Relaxed structures from a DFT study of Fe on Pt's site at the intrinsic stacking fault on (111) in Pt (Fm-3m)

They can include metastable forms and reference structures, such as a clean host or a free molecule. Learned potentials proposed many of the starting structures, and made any amorphous part.

A guest at one site (FePt131, net moment 12.1 μB), relaxed in r2SCAN:
132
Lattice="8.3613 -4.8274 0 0 9.6548 0 0 0 25.1164" pbc="T T T"
Pt 2.787 0.027 0.009
Pt 1.417 2.4 0.009
Pt 4.157 2.4 0.009
Pt 5.574 -3.218 2.239
Pt 1.414 -0.769 2.238
Pt 4.16 -0.769 2.238
Pt 6.968 -0.804 2.238
Pt 0.042 1.609 2.238
Fe 2.787 1.609 2.238
Pt 5.533 1.609 2.238
Pt 1.414 3.987 2.238
Pt 4.16 3.987 2.238
Pt 6.968 4.023 2.238
Pt 0 6.437 2.239
Pt 2.787 6.436 2.238
Pt 6.986 -4.007 4.506
Pt 5.551 -1.601 4.506
Pt 8.34 -1.597 4.512
Pt 1.417 0.818 4.467
Pt 4.157 0.818 4.467
Pt 6.949 0.821 4.506
Pt 2.787 3.191 4.467
Pt 5.595 3.231 4.512
Pt 1.389 5.608 4.506
Pt 4.185 5.608 4.506
Pt 2.787 8.021 4.512
Pt 0.023 8.054 4.506
Pt 6.963 -2.41 6.786
Pt 0.001 0 6.784
Pt 2.787 -0.001 6.757
Pt 5.573 0 6.784
Pt 8.355 0.002 6.786
Pt 1.393 2.414 6.757
Pt 4.181 2.414 6.757
Pt 6.973 2.418 6.786
Pt 2.787 4.827 6.784
Pt 5.58 4.829 6.786
Pt 1.395 7.235 6.786
Pt 4.179 7.235 6.786
Pt 1.394 -0.801 9.047
Pt 4.18 -0.801 9.047
Pt 0.003 1.608 9.047
Pt 2.787 1.609 9.033
Pt 5.571 1.608 9.047
Pt 1.396 4.021 9.047
Pt 4.178 4.021 9.047
Pt 5.574 -3.218 9.055
Pt 6.972 -0.807 9.061
Pt 6.964 4.021 9.061
Pt 0 6.437 9.055
Pt 2.787 6.441 9.061
Pt 1.393 0.804 11.348
Pt 4.181 0.804 11.348
Pt 2.787 3.219 11.348
Pt 2.787 -1.607 11.353
Pt 5.576 -1.609 11.355
Pt 6.969 0.803 11.355
Pt 0.002 3.217 11.353
Pt 5.572 3.217 11.353
Pt 8.36 3.218 11.355
Pt 1.394 5.633 11.355
Pt 4.18 5.633 11.355
Pt 6.967 5.631 11.355
Pt 5.574 -3.218 13.685
Pt 1.395 -0.804 13.684
Pt 4.179 -0.804 13.684
Pt 6.966 -0.804 13.685
Pt 0.001 1.61 13.684
Pt 2.787 1.609 13.684
Pt 5.573 1.61 13.684
Pt 1.393 4.022 13.684
Pt 4.181 4.022 13.684
Pt 6.969 4.024 13.685
Pt 0 6.437 13.685
Pt 2.787 6.435 13.685
Pt 6.969 -4.022 15.984
Pt 2.787 -1.61 15.985
Pt 5.573 -1.608 15.984
Pt 1.395 0.805 15.989
Pt 4.18 0.805 15.989
Pt 6.966 0.805 15.984
Pt 0 3.218 15.985
Pt 2.787 3.217 15.989
Pt 5.575 3.218 15.985
Pt 1.394 5.631 15.984
Pt 4.181 5.631 15.984
Pt 0.001 8.046 15.984
Pt 4.181 -2.412 18.251
Pt 6.969 -2.415 18.251
Pt 0.001 0 18.254
Pt 2.787 0.001 18.26
Pt 5.574 0 18.254
Pt 1.395 2.413 18.26
Pt 4.18 2.413 18.26
Pt 6.967 2.413 18.251
Pt 0.001 4.827 18.251
Pt 2.787 4.827 18.254
Pt 5.573 4.827 18.251
Pt 1.393 7.242 18.251
Pt 5.574 -3.218 20.524
Pt 1.396 -0.802 20.533
Pt 4.178 -0.802 20.533
Pt 6.964 -0.802 20.518
Pt 0.003 1.61 20.533
Pt 2.787 1.609 20.549
Pt 5.571 1.61 20.533
Pt 1.394 4.02 20.533
Pt 4.18 4.02 20.533
Pt 6.971 4.025 20.518
Pt 0 6.437 20.524
Pt 2.787 6.432 20.518
Pt 2.787 -1.61 22.805
Pt 5.579 -1.611 22.803
Pt 1.393 0.804 22.833
Pt 4.181 0.804 22.833
Pt 6.972 0.801 22.803
Pt 0 3.218 22.805
Pt 2.787 3.219 22.833
Pt 5.575 3.218 22.805
Pt 8.356 3.216 22.803
Pt 1.394 5.637 22.803
Pt 4.18 5.637 22.803
Pt 6.963 5.628 22.803
Pt 4.185 -2.39 25.088
Pt 6.986 -2.43 25.088
Pt 5.595 -0.012 25.082
Pt 6.95 2.398 25.088
Pt 0.023 4.82 25.088
Pt 5.551 4.82 25.088
Pt 8.34 4.815 25.082
Pt 2.787 4.852 25.082
Pt 1.389 7.265 25.088

A guest at one site (FePt131, net moment 12.3 μB), relaxed in r2SCAN:
132
Lattice="8.3613 -4.8274 0 0 9.6548 0 0 0 25.1164" pbc="T T T"
Pt 5.576 -3.219 2.237
Pt 4.179 -0.804 2.242
Pt 6.969 -0.806 2.237
Pt 5.572 1.608 2.237
Pt 1.394 4.021 2.242
Pt 4.179 4.022 2.237
Pt 6.969 4.024 2.242
Pt 0 6.438 2.237
Pt 2.787 6.438 2.237
Pt 1.394 -0.802 2.251
Pt 0.002 1.608 2.251
Pt 2.785 1.608 2.251
Pt 6.971 -4.022 4.528
Pt 2.785 -1.607 4.528
Pt 5.571 -1.607 4.509
Pt 4.177 0.805 4.528
Pt 6.968 0.805 4.512
Pt 0.001 3.215 4.528
Pt 2.786 3.215 4.528
Pt 5.578 3.22 4.509
Pt 1.394 5.628 4.509
Pt 4.181 5.632 4.512
Pt 0.002 8.048 4.528
Pt 1.394 0.805 4.551
Pt 4.187 -2.415 6.789
Pt 6.972 -2.416 6.794
Pt 0 0 6.832
Pt 2.787 0 6.832
Pt 5.579 -0.005 6.789
Pt 1.394 2.413 6.832
Pt 4.177 2.412 6.794
Pt 6.961 2.412 6.789
Pt 0.002 4.834 6.789
Pt 2.785 4.834 6.789
Pt 5.57 4.822 6.789
Pt 1.394 7.245 6.794
Pt 1.394 -0.777 9.124
Pt 4.203 -0.817 9.064
Pt 6.99 -0.813 9.06
Pt 0.024 1.595 9.124
Pt 2.763 1.595 9.124
Pt 5.556 1.594 9.06
Pt 8.357 1.633 9.06
Pt 1.394 4.048 9.064
Pt 4.158 4.015 9.06
Pt 6.946 4.01 9.064
Pt 5.592 6.421 9.06
Pt 2.791 6.46 9.06
Pt 5.585 -1.615 11.349
Pt 6.968 0.805 11.343
Pt 5.564 3.212 11.349
Pt 1.394 5.644 11.349
Pt 4.181 5.632 11.343
Pt 7.01 -4.032 11.359
Pt 2.774 -1.568 11.359
Fe 1.394 0.805 11.385
Pt 4.139 0.795 11.359
Pt 0.029 3.187 11.359
Pt 2.758 3.187 11.359
Pt 0.013 8.087 11.359
Pt 1.394 -0.799 13.635
Pt 0.005 1.606 13.635
Pt 2.782 1.606 13.635
Pt 4.192 -0.811 13.68
Pt 6.977 -0.805 13.674
Pt 5.57 1.601 13.674
Pt 8.357 1.617 13.674
Pt 1.394 4.036 13.68
Pt 4.172 4.023 13.674
Pt 6.956 4.016 13.68
Pt 2.792 6.444 13.674
Pt 5.579 6.429 13.674
Pt 6.972 -4.024 15.972
Pt 2.786 -1.605 15.972
Pt 5.577 -1.611 15.976
Pt 1.394 0.805 15.95
Pt 4.176 0.803 15.972
Pt 6.968 0.805 15.979
Pt 0.003 3.215 15.972
Pt 2.784 3.215 15.972
Pt 5.572 3.217 15.976
Pt 1.394 5.635 15.976
Pt 4.181 5.632 15.979
Pt 0.001 8.05 15.972
Pt 4.182 -2.414 18.248
Pt 6.969 -2.415 18.242
Pt 0.001 0 18.238
Pt 2.786 0 18.238
Pt 5.575 -0.001 18.248
Pt 1.394 2.413 18.238
Pt 4.179 2.413 18.242
Pt 6.966 2.413 18.248
Pt 0.001 4.829 18.248
Pt 2.787 4.829 18.248
Pt 5.573 4.826 18.248
Pt 1.394 7.243 18.242
Pt 5.576 -3.219 20.521
Pt 1.394 -0.803 20.517
Pt 4.181 -0.805 20.521
Pt 6.969 -0.806 20.521
Pt 0.001 1.608 20.517
Pt 2.786 1.608 20.517
Pt 5.572 1.608 20.521
Pt 1.394 4.023 20.521
Pt 4.179 4.022 20.521
Pt 6.968 4.023 20.521
Pt 0 6.439 20.521
Pt 2.787 6.439 20.521
Pt 6.969 -4.023 22.8
Pt 2.787 -1.608 22.8
Pt 5.575 -1.61 22.799
Pt 1.394 0.805 22.804
Pt 4.179 0.804 22.8
Pt 6.968 0.805 22.798
Pt 0.001 3.217 22.8
Pt 2.786 3.217 22.8
Pt 5.573 3.218 22.799
Pt 1.394 5.633 22.799
Pt 4.181 5.632 22.798
Pt 0 8.047 22.8
Pt 4.181 -2.414 25.076
Pt 6.969 -2.414 25.078
Pt 0 0 25.084
Pt 2.787 0 25.084
Pt 5.574 0 25.076
Pt 1.394 2.414 25.084
Pt 4.18 2.413 25.078
Pt 6.967 2.414 25.076
Pt 0 4.828 25.076
Pt 2.787 4.828 25.076
Pt 5.574 4.827 25.076
Pt 1.394 7.242 25.078

A guest at one site (FePt131, net moment 12.7 μB), relaxed in r2SCAN:
132
Lattice="8.3613 -4.8274 0 0 9.6548 0 0 0 25.1164" pbc="T T T"
Pt 5.574 -3.218 2.237
Pt 1.396 -0.803 2.248
Pt 4.178 -0.803 2.248
Pt 6.964 -0.802 2.232
Pt 0.003 1.61 2.248
Pt 5.571 1.61 2.248
Pt 1.394 4.02 2.248
Pt 4.18 4.02 2.248
Pt 6.972 4.025 2.232
Pt 0 6.437 2.237
Pt 2.787 6.432 2.232
Pt 2.787 1.609 2.267
Pt 2.787 -1.608 4.52
Pt 5.58 -1.611 4.518
Pt 6.973 0.8 4.518
Pt 0.001 3.218 4.52
Pt 5.574 3.218 4.52
Pt 8.355 3.216 4.518
Pt 1.395 5.638 4.518
Pt 4.179 5.638 4.518
Pt 6.963 5.627 4.518
Pt 1.393 0.804 4.552
Pt 4.181 0.804 4.552
Pt 2.787 3.219 4.552
Pt 4.185 -2.386 6.797
Pt 6.989 -2.431 6.797
Pt 2.787 0.031 6.844
Pt 5.596 -0.013 6.794
Pt 1.421 2.398 6.844
Pt 4.153 2.398 6.844
Pt 6.946 2.396 6.797
Pt 0.026 4.817 6.797
Pt 5.548 4.817 6.797
Pt 8.339 4.815 6.794
Pt 2.787 4.853 6.794
Pt 1.389 7.268 6.797
Pt 5.574 -3.218 9.046
Pt 0 6.437 9.046
Pt 1.411 -0.766 9.059
Pt 4.163 -0.766 9.059
Pt 6.975 -0.809 9.051
Pt 0.042 1.605 9.059
Fe 2.787 1.609 9.095
Pt 5.532 1.605 9.059
Pt 1.418 3.988 9.059
Pt 4.156 3.988 9.059
Pt 6.96 4.019 9.051
Pt 2.787 6.445 9.051
Pt 6.978 -4.011 11.339
Pt 5.559 -1.606 11.339
Pt 1.403 0.81 11.319
Pt 4.171 0.81 11.319
Pt 6.958 0.816 11.339
Pt 2.787 3.207 11.319
Pt 1.388 5.617 11.339
Pt 4.186 5.617 11.339
Pt 0.015 8.048 11.339
Pt 8.347 -1.601 11.354
Pt 5.588 3.227 11.354
Pt 2.787 8.029 11.354
Pt 5.574 -3.218 13.673
Pt 1.394 -0.805 13.678
Pt 4.181 -0.805 13.678
Pt 6.967 -0.804 13.675
Pt 0 1.609 13.678
Pt 2.787 1.609 13.661
Pt 5.575 1.609 13.678
Pt 1.393 4.023 13.678
Pt 4.181 4.023 13.678
Pt 6.969 4.023 13.675
Pt 0 6.437 13.673
Pt 2.787 6.436 13.675
Pt 6.97 -4.022 15.977
Pt 5.572 -1.608 15.977
Pt 8.36 -1.608 15.981
Pt 1.396 0.806 15.975
Pt 4.178 0.806 15.975
Pt 6.966 0.806 15.977
Pt 2.787 3.215 15.975
Pt 5.576 3.219 15.981
Pt 1.394 5.63 15.977
Pt 4.181 5.63 15.977
Pt 0.002 8.047 15.977
Pt 2.787 8.044 15.981
Pt 4.181 -2.414 18.247
Pt 6.967 -2.414 18.247
Pt 0 0 18.248
Pt 2.787 0 18.247
Pt 5.574 0 18.248
Pt 1.394 2.413 18.247
Pt 4.18 2.413 18.247
Pt 6.968 2.414 18.247
Pt 0 4.828 18.247
Pt 2.787 4.827 18.248
Pt 5.574 4.828 18.247
Pt 1.393 7.241 18.247
Pt 5.574 -3.218 20.518
Pt 1.393 -0.803 20.523
Pt 4.181 -0.803 20.523
Pt 6.969 -0.805 20.521
Pt 0.001 1.608 20.523
Pt 2.787 1.609 20.526
Pt 5.573 1.608 20.523
Pt 1.395 4.023 20.523
Pt 4.179 4.023 20.523
Pt 6.966 4.022 20.521
Pt 0 6.437 20.518
Pt 2.787 6.438 20.521
Pt 6.967 -4.023 22.799
Pt 2.787 -1.608 22.8
Pt 5.575 -1.609 22.799
Pt 1.393 0.804 22.808
Pt 4.181 0.804 22.808
Pt 6.968 0.804 22.799
Pt 0.001 3.218 22.8
Pt 2.787 3.218 22.808
Pt 5.573 3.218 22.8
Pt 1.394 5.633 22.799
Pt 4.18 5.633 22.799
Pt -0.001 8.046 22.799
Pt 4.181 -2.412 25.076
Pt 6.969 -2.415 25.076
Pt 0.001 0 25.081
Pt 2.787 0.001 25.088
Pt 5.573 0 25.081
Pt 1.395 2.413 25.088
Pt 4.179 2.413 25.088
Pt 6.967 2.412 25.076
Pt 0.002 4.827 25.076
Pt 2.787 4.827 25.081
Pt 5.573 4.827 25.076
Pt 1.393 7.243 25.076

A guest at one site (FePt131, net moment 12.3 μB), relaxed in r2SCAN:
132
Lattice="8.3613 -4.8274 0 0 9.6548 0 0 0 25.1164" pbc="T T T"
Pt 5.573 -3.217 2.242
Pt 4.185 -0.808 2.241
Pt 6.968 -0.799 2.241
Pt 2.789 1.61 2.242
Pt 5.569 1.607 2.241
Pt 1.393 4.028 2.241
Pt 4.177 4.02 2.241
Pt 0 6.435 2.242
Pt 2.792 6.435 2.241
Pt 1.394 -0.805 2.27
Pt 0 1.61 2.27
Pt 6.967 4.022 2.27
Pt 2.807 -1.621 4.52
Pt 5.596 -1.617 4.527
Pt 4.163 0.789 4.527
Pt 6.963 0.828 4.527
Pt 0 3.242 4.52
Pt 2.765 3.21 4.527
Pt 5.554 3.206 4.52
Pt 4.199 5.617 4.527
Pt 1.398 5.655 4.527
Pt 6.992 -4.037 4.562
Pt 1.369 0.791 4.562
Pt 0 8.073 4.562
Pt 6.989 -2.451 6.789
Pt 4.181 -2.414 6.789
Fe 0 0 6.793
Pt 2.745 0 6.789
Pt 5.574 0 6.79
Pt 1.372 2.377 6.789
Pt 4.181 2.414 6.789
Pt 6.989 2.45 6.789
Pt 0 4.827 6.789
Pt 2.787 4.827 6.79
Pt 5.617 4.827 6.789
Pt 1.372 7.278 6.789
Pt 1.369 -0.79 9.01
Pt 4.163 -0.789 9.046
Pt 6.963 -0.828 9.046
Pt 0 1.581 9.01
Pt 5.597 1.617 9.046
Pt 1.398 4 9.046
Pt 4.199 4.038 9.046
Pt 6.992 4.037 9.01
Pt 2.765 6.444 9.046
Pt 5.554 -3.207 9.052
Pt 2.807 1.621 9.052
Pt 0 6.413 9.052
Pt 6.969 -4.024 11.323
Pt 1.392 0.804 11.323
Pt 0 8.048 11.323
Pt 2.803 -1.618 11.351
Pt 5.581 -1.609 11.353
Pt 4.177 0.799 11.353
Pt 6.964 0.81 11.353
Pt 0 3.236 11.351
Pt 2.78 3.218 11.353
Pt 5.559 3.209 11.351
Pt 1.397 5.638 11.353
Pt 4.184 5.626 11.353
Pt 5.577 -3.22 13.678
Pt 1.392 -0.804 13.667
Pt 4.182 -0.806 13.687
Pt 6.968 -0.803 13.687
Pt 0 1.608 13.667
Pt 2.784 1.607 13.678
Pt 5.573 1.609 13.687
Pt 1.393 4.024 13.687
Pt 4.18 4.022 13.687
Pt 6.969 4.023 13.667
Pt 0 6.44 13.678
Pt 2.789 6.436 13.687
Pt 6.968 -4.023 15.977
Pt 2.783 -1.607 15.981
Pt 5.572 -1.61 15.984
Pt 1.393 0.804 15.977
Pt 4.181 0.806 15.984
Pt 6.969 0.803 15.984
Pt 0 3.213 15.981
Pt 2.789 3.218 15.984
Pt 5.579 3.221 15.981
Pt 1.392 5.631 15.984
Pt 4.18 5.634 15.984
Pt 0 8.046 15.977
Pt 4.18 -2.413 18.25
Pt 0 0 18.249
Pt 4.181 2.414 18.25
Pt 0 4.827 18.25
Pt 6.968 -2.415 18.25
Pt 2.786 0 18.25
Pt 5.574 0 18.25
Pt 1.393 2.412 18.25
Pt 6.968 2.415 18.25
Pt 2.787 4.827 18.25
Pt 5.576 4.827 18.25
Pt 1.393 7.242 18.25
Pt 5.575 -3.219 20.524
Pt 1.393 -0.804 20.529
Pt 4.181 -0.805 20.523
Pt 6.968 -0.804 20.523
Pt 0 1.609 20.529
Pt 2.786 1.609 20.524
Pt 5.574 1.609 20.523
Pt 1.393 4.023 20.523
Pt 4.181 4.022 20.523
Pt 6.968 4.023 20.529
Pt 0 6.437 20.524
Pt 2.787 6.437 20.523
Pt 6.969 -4.023 22.81
Pt 2.786 -1.609 22.804
Pt 5.575 -1.609 22.801
Pt 1.393 0.804 22.81
Pt 4.18 0.804 22.801
Pt 6.967 0.806 22.801
Pt 0 3.217 22.804
Pt 2.786 3.218 22.801
Pt 5.575 3.219 22.804
Pt 1.394 5.633 22.801
Pt 4.181 5.631 22.801
Pt 0 8.047 22.81
Pt 4.177 -2.412 25.072
Pt 6.968 -2.417 25.086
Pt 0 0 25.103
Pt 2.784 0.001 25.086
Pt 5.574 0 25.078
Pt 1.393 2.411 25.086
Pt 4.184 2.416 25.072
Pt 6.97 2.416 25.086
Pt 0 4.823 25.072
Pt 2.787 4.827 25.078
Pt 5.577 4.828 25.086
Pt 1.391 7.243 25.086

A guest at one site (FePt131, net moment 12 μB), relaxed in r2SCAN:
132
Lattice="8.3613 -4.8274 0 0 9.6548 0 0 0 25.1164" pbc="T T T"
Pt 5.554 -3.207 2.235
Pt 1.37 -0.791 2.191
Pt 4.163 -0.789 2.229
Pt 6.963 -0.828 2.229
Pt 0 1.582 2.191
Pt 2.807 1.621 2.235
Pt 5.596 1.617 2.229
Pt 1.398 4 2.229
Pt 4.198 4.038 2.229
Pt 6.991 4.036 2.191
Pt 0 6.413 2.235
Pt 2.765 6.444 2.229
Pt 6.967 -4.022 4.485
Pt 2.787 -1.609 4.512
Pt 5.569 -1.607 4.514
Pt 1.394 0.805 4.485
Pt 4.185 0.808 4.514
Pt 6.969 0.799 4.514
Pt 0 3.218 4.512
Pt 2.793 3.22 4.514
Pt 5.574 3.218 4.512
Pt 1.392 5.626 4.514
Pt 4.176 5.636 4.514
Pt 0 8.045 4.485
Pt 4.185 -2.416 6.794
Pt 6.97 -2.416 6.78
Pt 0 0 6.764
Pt 2.784 -0.001 6.78
Pt 5.574 0 6.788
Pt 1.391 2.412 6.78
Pt 4.177 2.411 6.794
Pt 6.968 2.417 6.78
Pt 0 4.832 6.794
Pt 2.787 4.827 6.788
Pt 5.577 4.826 6.78
Pt 1.393 7.244 6.78
Pt 1.393 -0.804 9.048
Pt 0 1.608 9.048
Pt 6.969 4.023 9.048
Pt 5.576 -3.219 9.053
Pt 4.18 -0.804 9.055
Pt 6.968 -0.806 9.055
Pt 2.785 1.608 9.053
Pt 5.575 1.61 9.055
Pt 1.394 4.022 9.055
Pt 4.181 4.023 9.055
Pt 0 6.439 9.053
Pt 2.786 6.437 9.055
Pt 6.969 -4.023 11.351
Pt 2.788 -1.61 11.356
Pt 5.575 -1.609 11.354
Pt 1.393 0.804 11.351
Pt 4.18 0.804 11.354
Pt 6.967 0.806 11.354
Pt 0 3.22 11.356
Pt 2.786 3.218 11.354
Pt 5.573 3.218 11.356
Pt 1.394 5.633 11.354
Pt 4.181 5.631 11.354
Pt 0 8.047 11.351
Pt 5.573 -3.218 13.684
Pt 1.393 -0.804 13.689
Pt 4.18 -0.804 13.686
Pt 6.967 -0.806 13.686
Pt 0 1.608 13.689
Pt 2.788 1.61 13.684
Pt 5.575 1.609 13.686
Pt 1.394 4.022 13.686
Pt 4.181 4.024 13.686
Pt 6.969 4.023 13.689
Pt 0 6.435 13.684
Pt 2.786 6.437 13.686
Pt 6.969 -4.023 15.992
Pt 2.785 -1.608 15.987
Pt 5.575 -1.61 15.984
Pt 1.393 0.804 15.992
Pt 4.18 0.804 15.984
Pt 6.968 0.806 15.984
Pt 0 3.216 15.987
Pt 2.786 3.218 15.984
Pt 5.576 3.219 15.987
Pt 1.394 5.633 15.984
Pt 4.181 5.631 15.984
Pt 0 8.047 15.992
Pt 4.177 -2.411 18.246
Pt 4.185 2.416 18.246
Pt 0 4.823 18.246
Pt 6.968 -2.417 18.26
Pt 0 0 18.276
Pt 2.784 0.001 18.26
Pt 5.574 0 18.252
Pt 1.393 2.411 18.26
Pt 6.97 2.416 18.26
Pt 2.787 4.827 18.252
Pt 5.577 4.829 18.26
Pt 1.391 7.243 18.26
Pt 5.574 -3.218 20.528
Pt 4.185 -0.808 20.526
Pt 6.969 -0.799 20.526
Pt 2.787 1.609 20.528
Pt 5.569 1.607 20.526
Pt 1.392 4.029 20.526
Pt 4.176 4.019 20.526
Pt 0 6.437 20.528
Pt 2.793 6.435 20.526
Pt 1.394 -0.805 20.555
Pt 0 1.61 20.555
Pt 6.967 4.022 20.555
Pt 6.991 -4.036 22.848
Pt 2.807 -1.621 22.805
Pt 5.596 -1.617 22.811
Pt 1.37 0.791 22.848
Pt 4.163 0.789 22.811
Pt 6.963 0.828 22.811
Pt 0 3.241 22.805
Pt 2.765 3.211 22.811
Pt 5.554 3.207 22.805
Pt 4.198 5.617 22.811
Pt 1.398 5.655 22.811
Pt 0 8.073 22.848
Pt 4.181 -2.414 25.078
Pt 6.989 -2.45 25.078
Fe 0 0 25.078
Pt 2.745 0 25.078
Pt 5.574 0 25.078
Pt 1.373 2.377 25.078
Pt 4.181 2.414 25.078
Pt 6.989 2.45 25.078
Pt 0 4.827 25.078
Pt 2.787 4.827 25.078
Pt 5.616 4.827 25.078
Pt 1.373 7.277 25.078
